Relaxed structures from a DFT study of the reaction NH* → H* + N* on Mo(110) precovered with 7.1 NH per nm²

They can include metastable forms and reference structures, such as a clean host or a free molecule. Learned potentials proposed many of the starting structures, and made any amorphous part.

A slab (H8Mo64N8), relaxed in rev-vdW-DF2 with the first 32 atoms held:
80
Lattice="10.9074 0 0 -3.6358 10.2836 0 0 0 22.5" pbc="T T F"
Mo 0 0 6
Mo 2.727 0 6
Mo 5.454 0 6
Mo 8.181 0 6
Mo -0.909 2.571 6
Mo 1.818 2.571 6
Mo 4.545 2.571 6
Mo 7.272 2.571 6
Mo -1.818 5.142 6
Mo 0.909 5.142 6
Mo 3.636 5.142 6
Mo 6.363 5.142 6
Mo -2.727 7.713 6
Mo 0 7.713 6
Mo 2.727 7.713 6
Mo 5.454 7.713 6
Mo 0.909 1.285 8.226
Mo 3.636 1.285 8.226
Mo 6.363 1.285 8.226
Mo 9.089 1.285 8.226
Mo 0 3.856 8.226
Mo 2.727 3.856 8.226
Mo 5.454 3.856 8.226
Mo 8.181 3.856 8.226
Mo -0.909 6.427 8.226
Mo 1.818 6.427 8.226
Mo 4.545 6.427 8.226
Mo 7.272 6.427 8.226
Mo -1.818 8.998 8.226
Mo 0.909 8.998 8.226
Mo 3.636 8.998 8.226
Mo 6.363 8.998 8.226
Mo 5.452 0.001 10.418
Mo 7.28 2.56 10.439
Mo -1.804 5.138 10.439
Mo 0.904 5.166 10.423
Mo -0.002 7.714 10.419
Mo -0.866 10.253 10.436
Mo 4.52 10.281 10.423
Mo 4.569 2.541 10.498
Mo -0.904 2.568 10.482
Mo 1.829 2.561 10.476
Mo 3.657 5.132 10.482
Mo 6.395 5.119 10.478
Mo -2.69 7.7 10.498
Mo 2.711 7.724 10.454
Mo 5.47 7.697 10.482
Mo -3.623 10.277 10.476
Mo 1.031 1.2 12.611
Mo 2.67 3.927 12.607
Mo 1.842 6.391 12.624
Mo 4.469 6.481 12.642
Mo 3.678 8.989 12.624
Mo 6.276 9.029 12.607
Mo 6.521 1.249 12.684
Mo 9.179 1.23 12.701
Mo 3.689 1.322 12.702
Mo 0.084 3.791 12.701
Mo 8.234 3.82 12.695
Mo -0.821 6.291 12.685
Mo -1.836 8.936 12.702
Mo 0.929 8.982 12.679
Mo 5.511 3.88 12.773
Mo 7.267 6.367 12.773
N 5.105 0.283 13.92
N -0.321 2.155 13.942
N 3.927 3.012 13.917
N -0.386 7.949 13.921
N 7.558 8.148 13.918
N 6.893 2.859 13.979
N 8.691 5.403 13.979
N 5.713 5.601 13.989
H 5.124 0.29 14.947
H 3.95 3.008 14.943
H -0.386 7.928 14.948
H 7.569 8.129 14.943
H -0.337 2.167 14.968
H 6.922 2.857 15.006
H 8.703 5.377 15.006
H 5.687 5.619 15.016
